Relaxed structures: Fm-3m NaF(100) on Fm-3m BaTe(100)

5 cells of NaF(100) on 2 of BaTe(100), with [031] along [001]; the film is strained by −2.3% and −2.3% in the plane and +1.0% along its normal. The learned potential PET-MAD placed the film on the substrate, for up to three pairs of terminations. DFT then relaxed up to 6 Å on each side of the interface, with the rest of the substrate held and the rest of the film rigid, and the same atoms of each slab alone.

The interface (12 Ba, 40 F, 40 Na and 12 Te atoms), relaxed in r2SCAN+rVV10:
104
Lattice="4.9642 4.9642 0 -4.9642 4.9642 0 0 0 50.4" pbc="T T F"
Te 0.005 0.005 6.765
Ba -2.476 2.485 6.844
Te 0.005 4.969 6.765
Ba -2.476 7.449 6.844
Ba 0.006 0.006 10.245
Ba 0.006 4.97 10.245
Te -2.478 2.489 10.266
Te 2.486 2.489 10.266
Te 0 0 13.767
Ba -2.482 2.482 13.767
Ba 2.482 2.482 13.767
Te 0 4.964 13.767
Ba 0 0 17.277
Te -2.482 2.482 17.277
Te 2.482 2.482 17.277
Ba 0 4.964 17.277
Ba -2.483 2.492 20.78
Te 0.012 4.966 20.788
Te 4.941 4.954 20.788
Ba -2.493 7.427 20.779
Te -2.477 2.545 24.262
Ba 4.862 4.934 24.275
Ba 0.08 4.978 24.276
Te -2.509 7.368 24.259
F 4.065 4.542 27.03
F 0.863 5.357 27.029
Na 2.018 3.403 27.273
Na 2.912 6.495 27.273
Na -0.02 7.433 27.351
F -0.017 2.466 27.536
Na -1.084 4.386 27.594
Na -3.918 5.508 27.601
F -3.071 3.481 27.671
F -1.931 6.414 27.67
F 1.974 3.495 29.719
F 2.951 6.401 29.718
Na -0.02 2.467 29.791
Na 3.959 4.444 29.766
Na 0.963 5.453 29.759
F -0.02 7.431 29.79
Na -2.997 3.443 29.861
F -1.001 4.452 29.86
F -4.004 5.444 29.863
Na -2.008 6.452 29.86
F -0.022 2.465 32.11
F -2.995 3.45 32.134
Na 1.958 3.466 32.099
F 3.945 4.445 32.106
Na -1.01 4.455 32.132
Na -3.997 5.441 32.134
F 0.977 5.45 32.104
F -2.011 6.446 32.134
Na 2.963 6.429 32.097
Na -0.021 7.43 32.116
Na -0.022 2.465 34.427
Na -3 3.458 34.427
F 1.964 3.458 34.427
F -1.015 4.451 34.427
Na 3.95 4.451 34.427
F -3.993 5.444 34.427
Na 0.971 5.444 34.427
Na -2.008 6.436 34.427
F 2.957 6.436 34.427
F -0.022 7.429 34.427
F -0.022 2.465 36.723
F -3 3.458 36.723
Na 1.964 3.458 36.723
Na -1.015 4.451 36.723
F 3.95 4.451 36.723
Na -3.993 5.444 36.723
F 0.971 5.444 36.723
F -2.008 6.436 36.723
Na 2.957 6.436 36.723
Na -0.022 7.429 36.723
Na -0.022 2.465 39.019
Na -3 3.458 39.019
F 1.964 3.458 39.019
F -1.015 4.451 39.019
Na 3.95 4.451 39.019
F -3.993 5.444 39.019
Na 0.971 5.444 39.019
Na -2.008 6.436 39.019
F 2.957 6.436 39.019
F -0.022 7.429 39.019
F -0.015 2.469 41.323
F -2.994 3.462 41.323
Na 1.969 3.461 41.331
Na -1.009 4.454 41.331
F 3.956 4.455 41.323
Na -3.988 5.447 41.331
F 0.978 5.447 41.323
F -2.001 6.44 41.323
Na 2.962 6.44 41.331
Na -0.016 7.433 41.331
Na -0.022 2.463 43.622
Na -3.001 3.456 43.622
Na 3.949 4.449 43.622
Na 0.971 5.441 43.622
Na -2.008 6.434 43.622
F 1.964 3.456 43.662
F -1.014 4.449 43.662
F -3.993 5.442 43.662
F 2.957 6.435 43.662
F -0.021 7.428 43.662

The strained slab of Fm-3m NaF(100) alone (40 F and 40 Na atoms), relaxed in r2SCAN+rVV10:
80
Lattice="4.9642 4.9642 0 -4.9642 4.9642 0 0 0 30.24" pbc="T T F"
F -0.026 2.458 7.042
F -3.005 3.451 7.044
F 3.945 4.444 7.043
F 0.966 5.437 7.043
F -2.012 6.429 7.044
Na 1.959 3.452 7.056
Na -1.02 4.444 7.059
Na -3.998 5.436 7.06
Na 2.953 6.429 7.06
Na -0.026 7.423 7.062
Na -0.027 2.459 9.358
Na -3.005 3.453 9.359
F 1.958 3.453 9.363
F -1.02 4.445 9.364
Na 3.943 4.445 9.362
F -3.998 5.438 9.363
Na 0.966 5.439 9.359
Na -2.013 6.431 9.359
F 2.952 6.431 9.364
F -0.027 7.424 9.364
F -0.025 2.461 11.672
F -3.004 3.454 11.672
Na 1.959 3.454 11.671
Na -1.018 4.446 11.672
F 3.946 4.447 11.672
Na -3.997 5.439 11.672
F 0.968 5.439 11.672
F -2.011 6.432 11.671
Na 2.952 6.433 11.673
Na -0.026 7.425 11.672
Na -0.025 2.463 13.979
Na -3.003 3.455 13.979
F 1.961 3.455 13.979
F -1.018 4.448 13.979
Na 3.947 4.448 13.979
F -3.996 5.441 13.979
Na 0.968 5.441 13.979
Na -2.01 6.434 13.979
F 2.954 6.434 13.979
F -0.025 7.427 13.979
F -0.025 2.463 16.275
F -3.003 3.455 16.275
Na 1.961 3.455 16.275
Na -1.018 4.448 16.275
F 3.947 4.448 16.275
Na -3.996 5.441 16.275
F 0.968 5.441 16.275
F -2.01 6.434 16.275
Na 2.954 6.434 16.275
Na -0.025 7.427 16.275
Na -0.025 2.463 18.571
Na -3.003 3.455 18.571
F 1.961 3.455 18.571
F -1.018 4.448 18.571
Na 3.947 4.448 18.571
F -3.996 5.441 18.571
Na 0.968 5.441 18.571
Na -2.01 6.434 18.571
F 2.954 6.434 18.571
F -0.025 7.427 18.571
F -0.018 2.466 20.875
F -2.996 3.459 20.875
Na 1.966 3.459 20.884
Na -1.012 4.452 20.884
F 3.954 4.452 20.875
Na -3.991 5.445 20.884
F 0.975 5.445 20.875
F -2.004 6.438 20.875
Na 2.959 6.437 20.884
Na -0.019 7.43 20.884
Na -0.025 2.46 23.174
Na -3.003 3.453 23.174
F 1.962 3.454 23.214
F -1.017 4.447 23.214
Na 3.946 4.446 23.174
F -3.996 5.439 23.214
Na 0.968 5.439 23.174
Na -2.011 6.432 23.174
F 2.954 6.432 23.214
F -0.024 7.425 23.214
